Relaxed structures from a DFT study of W on Ru's site at the basal ⟨a⟩ edge dislocation in Ru (P63/mmc)

They can include metastable forms and reference structures, such as a clean host or a free molecule. Learned potentials proposed many of the starting structures, and made any amorphous part.

The defect in the dipole's cell (Ru743W), relaxed in PBEsol with the first 500 atoms held:
744
Lattice="41.8698 0 0 0.0729 25.5336 2.3305 0 0 9.3219" pbc="T T T"
Ru 9.901 5.577 0.554
Ru 4.471 1.298 0.74
Ru 15.733 1.311 0.733
Ru 7.262 1.406 0.698
Ru 10.095 1.443 0.69
Ru 12.938 1.419 0.696
Ru 4.173 5.471 0.749
Ru 16.022 5.474 0.738
Ru 7.103 5.578 0.681
Ru 13.245 5.621 0.669
Ru 26.88 0.746 0.822
Ru 29.653 0.678 0.839
Ru 32.44 0.684 0.839
Ru 35.215 0.752 0.82
Ru 24.102 0.865 0.804
Ru 37.989 0.869 0.803
Ru 21.319 1.009 0.784
Ru 40.768 1.008 0.784
Ru 1.676 1.15 0.764
Ru 18.534 1.159 0.763
Ru 29.698 4.915 0.788
Ru 32.416 4.92 0.789
Ru 26.981 4.971 0.786
Ru 35.134 4.976 0.785
Ru 24.264 5.072 0.781
Ru 37.849 5.077 0.781
Ru 21.541 5.201 0.775
Ru 40.57 5.202 0.775
Ru 1.43 5.335 0.768
Ru 18.815 5.339 0.767
Ru 8.628 3.496 1.405
Ru 11.547 3.532 1.365
Ru 0.19 3.17 1.537
Ru 20.036 3.173 1.536
Ru 2.963 3.311 1.514
Ru 17.249 3.324 1.504
Ru 5.788 3.47 1.456
Ru 14.428 3.473 1.461
Ru 36.436 7.144 1.549
Ru 38.963 11.541 1.546
Ru 28.304 2.821 1.577
Ru 31.051 2.791 1.58
Ru 33.801 2.825 1.576
Ru 25.554 2.906 1.566
Ru 36.548 2.911 1.566
Ru 22.799 3.031 1.552
Ru 39.3 3.033 1.553
Ru 39.115 7.257 1.551
Ru 20.35 7.39 1.56
Ru 41.782 7.389 1.557
Ru 2.553 7.53 1.575
Ru 17.712 7.539 1.58
Ru 5.15 7.698 1.622
Ru 15.136 7.723 1.636
Ru 41.578 11.687 1.561
Ru 2.316 11.837 1.58
Ru 17.971 11.848 1.583
Ru 4.92 11.984 1.602
Ru 15.368 11.998 1.605
Ru 7.533 12.089 1.621
Ru 10.146 12.115 1.636
Ru 12.755 12.094 1.623
Ru 41.43 16 1.55
Ru 2.19 16.139 1.56
Ru 4.835 16.262 1.568
Ru 7.493 16.35 1.574
Ru 15.468 16.273 1.569
Ru 10.153 16.38 1.577
Ru 12.812 16.356 1.575
Ru 7.663 7.888 1.708
Ru 12.62 7.874 1.74
Ru 10.159 7.818 1.769
Ru 11.422 5.6 2.842
Ru 8.68 5.588 2.918
Ru 8.665 1.425 3.028
Ru 11.523 1.447 3.008
Ru 14.332 1.374 3.049
Ru 5.598 5.536 3.048
Ru 25.491 0.802 3.143
Ru 36.601 0.806 3.144
Ru 22.711 0.936 3.125
Ru 39.378 0.937 3.123
Ru 0.287 1.079 3.105
Ru 19.927 1.083 3.104
Ru 3.072 1.224 3.084
Ru 17.135 1.235 3.081
Ru 5.876 1.366 3.051
Ru 31.057 4.91 3.119
Ru 33.775 4.941 3.117
Ru 25.622 5.018 3.114
Ru 36.492 5.023 3.114
Ru 22.904 5.135 3.109
Ru 39.209 5.138 3.109
Ru 0.062 5.268 3.103
Ru 20.179 5.269 3.102
Ru 2.804 5.402 3.094
Ru 17.424 5.408 3.087
Ru 14.637 5.551 3.055
Ru 39.031 9.393 3.096
Ru 41.662 9.532 3.106
Ru 2.405 9.682 3.123
Ru 17.877 9.694 3.126
Ru 41.514 13.845 3.095
Ru 2.259 13.991 3.11
Ru 4.883 14.128 3.126
Ru 15.413 14.139 3.127
Ru 7.516 14.218 3.138
Ru 12.781 14.225 3.141
Ru 10.149 14.255 3.145
Ru 41.309 18.143 3.099
Ru 2.106 18.274 3.105
Ru 18.208 18.285 3.106
Ru 4.784 18.389 3.108
Ru 15.529 18.399 3.109
Ru 7.47 18.469 3.11
Ru 10.157 18.503 3.111
Ru 12.845 18.476 3.11
Ru 38.25 22.219 3.148
Ru 41.029 22.362 3.119
Ru 1.918 22.499 3.104
Ru 18.419 22.509 3.104
Ru 4.67 22.621 3.091
Ru 15.664 22.633 3.09
Ru 7.418 22.709 3.08
Ru 10.166 22.745 3.076
Ru 12.916 22.717 3.08
Ru 28.269 0.706 3.165
Ru 31.045 0.668 3.172
Ru 33.83 0.711 3.159
Ru 4.992 9.849 3.151
Ru 15.295 9.866 3.158
Ru 7.577 9.971 3.202
Ru 10.145 9.992 3.228
Ru 12.716 9.982 3.209
Ru 10.095 3.496 3.707
Ru 12.965 3.523 3.729
Ru 4.374 3.387 3.818
Ru 15.847 3.402 3.819
Ru 7.219 3.535 3.766
Ru 6.004 24.78 3.836
Ru 14.339 24.794 3.835
Ru 8.776 24.852 3.818
Ru 11.563 24.857 3.816
Ru 29.679 2.797 3.911
Ru 32.426 2.8 3.909
Ru 26.929 2.857 3.902
Ru 35.174 2.863 3.902
Ru 24.178 2.965 3.89
Ru 37.924 2.969 3.89
Ru 21.42 3.101 3.875
Ru 40.679 3.101 3.876
Ru 1.574 3.241 3.858
Ru 18.645 3.248 3.851
Ru 35.094 7.098 3.878
Ru 37.776 7.198 3.88
Ru 21.679 7.32 3.885
Ru 40.451 7.322 3.884
Ru 1.236 7.458 3.894
Ru 19.028 7.463 3.896
Ru 3.858 7.61 3.922
Ru 16.419 7.627 3.931
Ru 40.271 11.614 3.884
Ru 1.012 11.762 3.901
Ru 3.618 11.914 3.922
Ru 16.671 11.926 3.925
Ru 6.225 12.043 3.942
Ru 14.065 12.057 3.946
Ru 40.121 15.926 3.873
Ru 0.873 16.07 3.886
Ru 3.511 16.205 3.895
Ru 16.792 16.215 3.895
Ru 6.163 16.311 3.901
Ru 14.141 16.321 3.902
Ru 8.823 16.374 3.906
Ru 11.482 16.376 3.906
Ru 39.795 20.197 3.889
Ru 0.649 20.329 3.881
Ru 3.369 20.455 3.876
Ru 16.955 20.466 3.876
Ru 6.086 20.557 3.871
Ru 8.803 20.618 3.868
Ru 11.521 20.618 3.868
Ru 14.239 20.567 3.871
Ru 36.747 24.236 3.919
Ru 39.541 24.381 3.892
Ru 0.451 24.524 3.873
Ru 19.899 24.53 3.872
Ru 3.228 24.663 3.855
Ru 17.116 24.674 3.852
Ru 6.408 7.809 3.983
Ru 13.884 7.835 4.021
Ru 8.841 12.116 3.961
Ru 11.449 12.112 3.962
Ru 8.9 7.882 4.086
Ru 11.399 7.853 4.086
Ru 10.269 5.571 5.209
Ru 13.051 5.58 5.301
Ru 21.319 1.009 5.445
Ru 40.768 1.008 5.445
Ru 1.677 1.151 5.426
Ru 18.533 1.158 5.423
Ru 4.471 1.296 5.399
Ru 15.732 1.314 5.398
Ru 7.263 1.408 5.362
Ru 10.099 1.441 5.35
Ru 12.938 1.415 5.354
Ru 29.699 4.918 5.45
Ru 32.417 4.917 5.449
Ru 26.981 4.971 5.446
Ru 35.133 4.976 5.447
Ru 24.264 5.072 5.442
Ru 37.85 5.078 5.442
Ru 21.542 5.2 5.436
Ru 40.57 5.203 5.437
Ru 1.424 5.335 5.429
Ru 18.805 5.34 5.428
Ru 4.2 5.466 5.408
Ru 16.055 5.485 5.403
Ru 6.974 5.611 5.356
Ru 37.711 9.328 5.423
Ru 40.349 9.462 5.431
Ru 1.101 9.605 5.444
Ru 19.177 9.613 5.447
Ru 40.21 13.77 5.416
Ru 0.951 13.918 5.433
Ru 3.57 14.062 5.449
Ru 39.986 18.074 5.423
Ru 0.77 18.21 5.434
Ru 3.444 18.335 5.437
Ru 16.87 18.346 5.438
Ru 6.126 18.435 5.439
Ru 14.188 18.442 5.44
Ru 8.813 18.493 5.441
Ru 11.502 18.498 5.441
Ru 0.54 22.431 5.442
Ru 19.799 22.439 5.442
Ru 3.295 22.563 5.428
Ru 17.041 22.574 5.428
Ru 6.044 22.671 5.416
Ru 8.793 22.734 5.408
Ru 11.54 22.739 5.406
Ru 14.29 22.681 5.415
Ru 26.879 0.745 5.482
Ru 29.655 0.68 5.501
Ru 32.442 0.682 5.499
Ru 35.215 0.753 5.481
Ru 24.102 0.865 5.465
Ru 37.99 0.869 5.463
Ru 3.703 9.761 5.466
Ru 16.585 9.782 5.469
Ru 6.28 9.925 5.505
Ru 14.003 9.938 5.516
Ru 16.725 14.076 5.45
Ru 6.198 14.183 5.463
Ru 8.833 14.246 5.474
Ru 14.098 14.19 5.466
Ru 11.465 14.251 5.474
Ru 39.644 22.291 5.46
Ru 8.864 9.995 5.552
Ru 11.425 9.997 5.553
Ru 8.654 3.524 6.037
Ru 5.778 3.46 6.131
Ru 11.563 3.492 6.06
Ru 14.411 3.491 6.104
Ru 10.173 24.868 6.145
Ru 28.303 2.821 6.237
Ru 31.052 2.791 6.241
Ru 33.8 2.825 6.238
Ru 25.555 2.905 6.227
Ru 36.549 2.911 6.227
Ru 22.8 3.03 6.213
Ru 39.301 3.033 6.214
Ru 0.189 3.17 6.199
Ru 20.034 3.174 6.195
Ru 2.968 3.313 6.171
Ru 17.253 3.323 6.17
Ru 36.436 7.144 6.209
Ru 39.115 7.258 6.212
Ru 20.35 7.39 6.219
Ru 41.782 7.389 6.219
Ru 2.556 7.528 6.234
Ru 17.717 7.541 6.242
Ru 38.963 11.541 6.207
Ru 41.578 11.687 6.222
Ru 2.316 11.837 6.241
Ru 17.971 11.849 6.244
Ru 41.43 15.999 6.211
Ru 2.19 16.139 6.221
Ru 4.835 16.262 6.229
Ru 7.493 16.349 6.235
Ru 15.468 16.273 6.23
Ru 10.152 16.38 6.238
Ru 12.812 16.356 6.235
Ru 38.414 20.13 6.224
Ru 41.158 20.264 6.215
Ru 2.01 20.394 6.209
Ru 18.316 20.404 6.209
Ru 4.727 20.509 6.204
Ru 15.597 20.52 6.204
Ru 7.445 20.594 6.2
Ru 10.162 20.626 6.198
Ru 12.879 20.6 6.2
Ru 38.146 24.308 6.234
Ru 21.291 24.456 6.213
Ru 40.931 24.453 6.213
Ru 1.84 24.595 6.194
Ru 18.507 24.604 6.193
Ru 4.617 24.726 6.174
Ru 15.727 24.736 6.174
Ru 7.388 24.823 6.159
Ru 12.949 24.831 6.153
Ru 5.148 7.696 6.282
Ru 15.139 7.734 6.302
Ru 4.92 11.984 6.263
Ru 15.369 11.998 6.266
Ru 7.533 12.088 6.28
Ru 10.145 12.115 6.297
Ru 12.755 12.094 6.286
Ru 35.341 24.166 6.268
Ru 10.139 7.82 6.431
Ru 7.669 7.877 6.381
Ru 12.633 7.89 6.387
Ru 8.727 5.606 7.514
Ru 11.46 5.591 7.553
Ru 3.073 1.223 7.745
Ru 17.135 1.237 7.741
Ru 5.872 1.363 7.715
Ru 8.673 1.441 7.674
Ru 11.529 1.432 7.689
Ru 14.325 1.382 7.705
Ru 5.578 5.539 7.727
Ru 14.614 5.551 7.693
Ru 7.418 22.709 7.742
Ru 10.167 22.744 7.737
Ru 12.915 22.716 7.74
Ru 28.265 0.705 7.822
Ru 31.051 0.667 7.833
Ru 33.826 0.711 7.824
Ru 25.493 0.8 7.807
Ru 36.601 0.808 7.803
Ru 22.712 0.935 7.785
Ru 39.378 0.937 7.785
Ru 0.286 1.079 7.766
Ru 19.926 1.083 7.765
Ru 31.057 4.91 7.78
Ru 33.775 4.941 7.779
Ru 25.622 5.018 7.775
Ru 36.492 5.023 7.775
Ru 22.904 5.135 7.77
Ru 39.209 5.138 7.77
Ru 0.06 5.268 7.764
Ru 20.178 5.269 7.763
Ru 2.807 5.401 7.752
Ru 17.427 5.41 7.752
Ru 39.031 9.393 7.757
Ru 41.662 9.532 7.768
Ru 2.405 9.682 7.783
Ru 17.878 9.694 7.788
Ru 4.992 9.846 7.812
Ru 15.296 9.871 7.82
Ru 41.515 13.844 7.756
Ru 2.259 13.991 7.771
Ru 4.883 14.127 7.786
Ru 15.413 14.14 7.789
Ru 7.516 14.219 7.8
Ru 12.781 14.225 7.801
Ru 10.149 14.255 7.806
Ru 41.309 18.143 7.761
Ru 2.105 18.275 7.767
Ru 18.207 18.285 7.767
Ru 4.785 18.389 7.769
Ru 15.53 18.399 7.77
Ru 7.469 18.47 7.771
Ru 10.158 18.503 7.772
Ru 12.845 18.476 7.771
Ru 38.255 22.221 7.804
Ru 41.028 22.362 7.781
Ru 1.919 22.499 7.765
Ru 18.419 22.508 7.765
Ru 4.671 22.622 7.751
Ru 15.664 22.633 7.752
Ru 7.572 9.978 7.861
Ru 10.147 9.992 7.889
Ru 12.711 9.979 7.872
Ru 7.233 3.523 8.403
Ru 10.09 3.501 8.373
Ru 12.978 3.547 8.415
Ru 21.419 3.101 8.536
Ru 40.678 3.101 8.538
Ru 1.576 3.241 8.517
Ru 18.647 3.249 8.515
Ru 4.365 3.387 8.488
Ru 15.836 3.402 8.469
Ru 35.094 7.1 8.539
Ru 37.776 7.197 8.541
Ru 21.679 7.32 8.545
Ru 40.451 7.322 8.545
Ru 40.271 11.614 8.545
Ru 40.12 15.926 8.534
Ru 0.873 16.071 8.547
Ru 39.789 20.197 8.549
Ru 0.649 20.33 8.542
Ru 3.37 20.455 8.537
Ru 16.956 20.466 8.537
Ru 6.086 20.557 8.532
Ru 8.803 20.615 8.529
Ru 11.521 20.622 8.529
Ru 14.238 20.566 8.532
Ru 0.45 24.524 8.534
Ru 19.899 24.531 8.533
Ru 3.229 24.663 8.515
Ru 17.116 24.675 8.513
Ru 6.003 24.781 8.498
Ru 8.778 24.85 8.479
Ru 14.338 24.793 8.495
Ru 11.565 24.858 8.479
Ru 29.678 2.797 8.571
Ru 32.425 2.8 8.572
Ru 26.929 2.857 8.563
Ru 35.175 2.863 8.563
Ru 24.178 2.964 8.551
Ru 37.923 2.969 8.551
Ru 1.237 7.458 8.554
Ru 19.03 7.463 8.559
Ru 3.858 7.607 8.583
Ru 16.42 7.631 8.595
Ru 1.012 11.762 8.562
Ru 3.618 11.912 8.583
Ru 16.671 11.928 8.587
Ru 6.224 12.047 8.604
Ru 8.841 12.112 8.62
Ru 11.449 12.118 8.625
Ru 14.064 12.053 8.607
Ru 3.511 16.204 8.556
Ru 16.792 16.216 8.557
Ru 6.163 16.312 8.562
Ru 14.141 16.32 8.564
Ru 8.823 16.373 8.567
Ru 11.483 16.377 8.567
Ru 36.747 24.234 8.578
Ru 39.541 24.382 8.554
Ru 6.411 7.811 8.66
Ru 13.888 7.837 8.66
Ru 8.905 7.877 8.739
Ru 11.405 7.865 8.753
Ru 37.71 9.328 10.084
Ru 40.349 9.461 10.092
Ru 1.102 9.605 10.105
Ru 19.177 9.613 10.107
Ru 3.701 9.763 10.126
Ru 16.581 9.779 10.133
Ru 40.21 13.77 10.077
Ru 0.951 13.918 10.094
Ru 3.57 14.063 10.11
Ru 16.725 14.075 10.112
Ru 6.198 14.181 10.124
Ru 8.833 14.248 10.134
Ru 11.465 14.249 10.136
Ru 14.098 14.192 10.126
Ru 39.985 18.074 10.086
Ru 0.77 18.21 10.094
Ru 3.444 18.335 10.098
Ru 16.87 18.346 10.099
Ru 6.126 18.434 10.101
Ru 14.188 18.444 10.101
Ru 8.813 18.495 10.102
Ru 11.502 18.497 10.102
Ru 39.642 22.291 10.123
Ru 0.54 22.431 10.102
Ru 19.8 22.439 10.104
Ru 3.295 22.563 10.089
Ru 17.041 22.575 10.089
Ru 6.044 22.671 10.077
Ru 8.793 22.735 10.068
Ru 11.541 22.739 10.069
Ru 14.289 22.68 10.076
Ru 6.283 9.923 10.167
Ru 14.004 9.938 10.177
Ru 8.863 10.001 10.21
Ru 11.424 9.991 10.218
Ru 4.617 24.724 10.837
Ru 15.725 24.739 10.833
Ru 7.392 24.823 10.816
Ru 12.953 24.833 10.817
Ru 10.167 24.869 10.807
Ru 38.411 20.131 10.888
Ru 41.159 20.264 10.876
Ru 2.01 20.394 10.87
Ru 18.316 20.404 10.87
Ru 4.728 20.509 10.865
Ru 15.597 20.52 10.865
Ru 7.445 20.593 10.861
Ru 10.162 20.626 10.859
Ru 12.88 20.6 10.861
Ru 35.346 24.169 10.926
Ru 38.145 24.309 10.896
Ru 21.292 24.456 10.874
Ru 40.932 24.453 10.874
Ru 1.84 24.595 10.855
Ru 18.506 24.604 10.854
Ru 31.083 15.55 1.429
W 28.507 15.568 1.447
Ru 31.063 7.032 1.546
Ru 25.69 7.138 1.548
Ru 28.375 7.063 1.545
Ru 33.751 7.065 1.546
Ru 28.44 11.321 1.512
Ru 31.075 11.274 1.514
Ru 33.708 11.315 1.516
Ru 25.805 11.39 1.532
Ru 36.339 11.405 1.53
Ru 23.184 11.534 1.544
Ru 33.659 15.557 1.451
Ru 25.91 15.666 1.5
Ru 36.23 15.684 1.502
Ru 23.332 15.843 1.526
Ru 38.819 15.85 1.534
Ru 20.738 16.003 1.548
Ru 23.013 7.253 1.55
Ru 20.575 11.69 1.562
Ru 18.109 16.15 1.561
Ru 28.582 17.677 2.928
Ru 31.082 17.715 2.885
Ru 33.555 17.659 2.929
Ru 28.465 13.437 3.038
Ru 31.075 13.423 3.016
Ru 33.689 13.447 3.034
Ru 25.853 13.538 3.048
Ru 26.077 17.799 3.005
Ru 36.075 17.835 3.033
Ru 28.34 4.937 3.117
Ru 28.409 9.182 3.079
Ru 31.069 9.155 3.077
Ru 33.729 9.185 3.082
Ru 25.753 9.264 3.086
Ru 36.386 9.271 3.088
Ru 23.108 9.388 3.095
Ru 20.483 9.534 3.107
Ru 36.302 13.548 3.053
Ru 23.248 13.688 3.071
Ru 38.906 13.695 3.076
Ru 20.644 13.846 3.093
Ru 18.034 14.001 3.111
Ru 23.501 17.996 3.073
Ru 38.666 18.003 3.082
Ru 20.869 18.15 3.098
Ru 21.187 22.365 3.124
Ru 26.816 22.047 3.223
Ru 35.438 22.073 3.189
Ru 23.968 22.214 3.15
Ru 32.565 22.01 3.283
Ru 29.667 22.057 3.264
Ru 29.762 11.28 3.841
Ru 32.389 11.291 3.841
Ru 29.804 15.548 3.767
Ru 32.36 15.543 3.763
Ru 27.209 15.605 3.802
Ru 34.944 15.608 3.81
Ru 24.633 15.752 3.848
Ru 37.52 15.77 3.85
Ru 29.719 7.037 3.875
Ru 32.407 7.041 3.876
Ru 27.032 7.094 3.876
Ru 24.351 7.191 3.879
Ru 27.12 11.342 3.85
Ru 35.023 11.351 3.853
Ru 24.495 11.461 3.865
Ru 37.652 11.47 3.868
Ru 21.88 11.612 3.882
Ru 19.272 11.768 3.903
Ru 22.041 15.925 3.871
Ru 19.425 16.078 3.886
Ru 25.168 20.052 3.915
Ru 37.018 20.067 3.911
Ru 22.418 20.199 3.891
Ru 19.678 20.339 3.882
Ru 25.486 24.223 3.922
Ru 22.686 24.38 3.896
Ru 34.238 19.922 3.966
Ru 28.28 24.125 3.967
Ru 31.124 24.099 3.97
Ru 33.954 24.125 3.957
Ru 28.207 19.975 4.054
Ru 30.96 19.97 4.109
Ru 29.825 17.687 5.232
Ru 32.328 17.66 5.223
Ru 27.336 17.705 5.291
Ru 34.819 17.721 5.331
Ru 27.08 9.213 5.414
Ru 29.739 9.158 5.41
Ru 32.399 9.161 5.41
Ru 35.058 9.223 5.415
Ru 24.428 9.322 5.421
Ru 21.794 9.459 5.43
Ru 29.774 13.426 5.352
Ru 32.382 13.421 5.352
Ru 27.156 13.481 5.369
Ru 34.998 13.49 5.374
Ru 24.548 13.61 5.39
Ru 37.605 13.617 5.394
Ru 21.946 13.768 5.413
Ru 19.34 13.925 5.433
Ru 24.798 17.91 5.382
Ru 37.365 17.921 5.392
Ru 22.191 18.076 5.421
Ru 19.541 18.219 5.432
Ru 25.374 22.135 5.502
Ru 36.843 22.144 5.501
Ru 22.575 22.29 5.468
Ru 28.251 22.026 5.598
Ru 31.123 22.044 5.611
Ru 33.995 21.997 5.556
Ru 31.082 15.546 6.086
Ru 28.506 15.555 6.106
Ru 33.649 15.563 6.111
Ru 31.064 7.032 6.206
Ru 25.691 7.137 6.208
Ru 28.375 7.059 6.206
Ru 33.751 7.064 6.207
Ru 23.012 7.252 6.211
Ru 28.441 11.31 6.173
Ru 31.074 11.28 6.169
Ru 33.706 11.317 6.177
Ru 25.808 11.397 6.186
Ru 36.339 11.404 6.191
Ru 23.186 11.536 6.205
Ru 20.575 11.69 6.223
Ru 25.918 15.671 6.155
Ru 36.233 15.682 6.164
Ru 23.339 15.843 6.189
Ru 38.818 15.85 6.194
Ru 20.735 16.004 6.209
Ru 18.111 16.15 6.222
Ru 23.8 20.13 6.232
Ru 21.04 20.27 6.216
Ru 24.084 24.303 6.239
Ru 26.584 19.989 6.27
Ru 35.619 19.996 6.271
Ru 29.698 24.094 6.312
Ru 32.553 24.11 6.292
Ru 26.883 24.167 6.272
Ru 32.516 19.947 6.412
Ru 29.785 19.948 6.469
Ru 31.066 17.724 7.538
Ru 33.562 17.649 7.603
Ru 28.592 17.666 7.579
Ru 28.409 9.181 7.741
Ru 31.07 9.153 7.737
Ru 33.728 9.184 7.742
Ru 25.751 9.261 7.746
Ru 36.386 9.271 7.749
Ru 28.467 13.443 7.691
Ru 31.077 13.419 7.679
Ru 33.688 13.446 7.694
Ru 25.851 13.536 7.709
Ru 36.302 13.548 7.713
Ru 23.249 13.688 7.733
Ru 38.906 13.694 7.737
Ru 26.076 17.809 7.675
Ru 36.075 17.831 7.69
Ru 23.505 17.999 7.735
Ru 38.669 18.001 7.742
Ru 28.34 4.936 7.778
Ru 23.109 9.387 7.755
Ru 20.483 9.534 7.768
Ru 20.644 13.847 7.753
Ru 18.034 14.002 7.772
Ru 20.869 18.149 7.757
Ru 23.974 22.213 7.818
Ru 21.183 22.366 7.783
Ru 32.586 22.041 7.917
Ru 26.792 22.066 7.861
Ru 35.428 22.062 7.863
Ru 29.679 22.012 7.955
Ru 32.359 15.536 8.424
Ru 27.214 15.601 8.443
Ru 29.797 15.551 8.409
Ru 29.718 7.038 8.536
Ru 32.407 7.038 8.537
Ru 27.033 7.093 8.537
Ru 24.351 7.191 8.54
Ru 27.126 11.337 8.503
Ru 29.755 11.28 8.494
Ru 32.388 11.287 8.502
Ru 35.023 11.352 8.514
Ru 24.496 11.46 8.526
Ru 37.652 11.469 8.529
Ru 21.88 11.611 8.544
Ru 34.941 15.61 8.469
Ru 24.637 15.756 8.502
Ru 37.522 15.768 8.512
Ru 22.041 15.925 8.53
Ru 19.426 16.078 8.546
Ru 19.679 20.338 8.543
Ru 19.272 11.768 8.563
Ru 34.109 19.957 8.641
Ru 25.207 20.063 8.585
Ru 37.043 20.061 8.569
Ru 22.407 20.199 8.551
Ru 28.281 24.123 8.622
Ru 31.125 24.095 8.631
Ru 33.957 24.128 8.622
Ru 25.485 24.228 8.588
Ru 22.685 24.378 8.555
Ru 28.011 19.936 8.654
Ru 31.299 19.964 8.765
Ru 29.829 17.712 9.864
Ru 32.324 17.659 9.897
Ru 29.781 13.403 10.005
Ru 32.383 13.424 10.016
Ru 27.15 13.469 10.026
Ru 35.001 13.486 10.033
Ru 24.546 13.606 10.049
Ru 27.323 17.71 9.96
Ru 34.816 17.722 9.973
Ru 24.792 17.903 10.039
Ru 27.08 9.218 10.074
Ru 29.738 9.16 10.07
Ru 32.4 9.16 10.07
Ru 35.058 9.221 10.076
Ru 24.427 9.318 10.081
Ru 21.793 9.459 10.092
Ru 37.605 13.62 10.056
Ru 21.944 13.768 10.073
Ru 19.34 13.925 10.094
Ru 37.365 17.923 10.055
Ru 22.186 18.076 10.079
Ru 19.541 18.218 10.095
Ru 22.573 22.29 10.125
Ru 28.242 22.003 10.23
Ru 33.982 22.011 10.239
Ru 25.387 22.134 10.177
Ru 36.851 22.144 10.154
Ru 31.124 22.039 10.272
Ru 35.633 19.995 10.916
Ru 23.793 20.128 10.889
Ru 21.043 20.27 10.877
Ru 26.892 24.157 10.938
Ru 24.084 24.301 10.9
Ru 26.631 19.996 10.957
Ru 29.689 24.109 10.952
Ru 32.546 24.095 10.967
Ru 32.486 19.932 11.122
Ru 29.715 19.955 11.101
